Cubic CaSn3S4 from first principles

CaSn3S4 was derived from CaSn3Se4 (Pm-3m; itself a randomly generated crystal) by replacing Se by S.

PBEsol: plane-wave DFT (our DFT code), gave the structure
MACE-MPA-0+D3(BJ): machine-learned potential, relaxed for itself
r2SCAN: meta-GGA DFT (our DFT code), relaxed for itself
PBE: plane-wave DFT (VASP), relaxed for itself

Computing times, on virtual CPUs of a shared Intel Xeon (Granite Rapids) server
Method | k-points | One run
PBEsol (our DFT code) | 5×5×5 | 7.2 s on 1 CPU
PBE (VASP) | 5×5×5 | not given
r2SCAN (our DFT code) | 5×5×5 | 15 s on 1 CPU
HSE03 (our DFT code) | 3×3×3 | 44 s on 1 CPU
MACE-MPA-0+D3(BJ) | n/a | under 1 s on 1 CPU
One run is the wall time to compute the 8-atom cell from scratch, at fixed geometry with those k-points, plus any analysis of its bands, orbitals and charges, which differs between methods.

The formation energy's elemental references include the S8 molecule.

Cubic, Pm-3m (No. 221), with a = 5.722 Å
Ca 1b (1/2, 1/2, 1/2)
S 1a (0, 0, 0), 3c (0, 1/2, 1/2)
Sn 3d (0, 0, 1/2)

Ca has 6 S at 2.86 Å; Sn has 6 S at 2.86 Å.

At 0 K, PBEsol finds no imaginary vibration at the zone centre, though r2SCAN finds it unstable, with imaginary vibration at the zone centre (down to 83i cm⁻¹).

Property | Method and value
Formation energy (eV/atom) | PBEsol gives −0.914, MACE-MPA-0+D3(BJ) gives −0.977, r2SCAN gives −0.933, PBE gives −0.857
Volume per atom (Å³) | PBEsol gives 23.42, MACE-MPA-0+D3(BJ) gives 23.98, r2SCAN gives 24.22, PBE gives 24.52
Bulk modulus (GPa) | PBEsol gives 62, MACE-MPA-0+D3(BJ) gives 62, r2SCAN gives 59, PBE gives 56
Shear modulus (GPa) | PBEsol gives 32, MACE-MPA-0+D3(BJ) gives 21, r2SCAN gives 33, PBE gives 31

It has no band gap in PBEsol.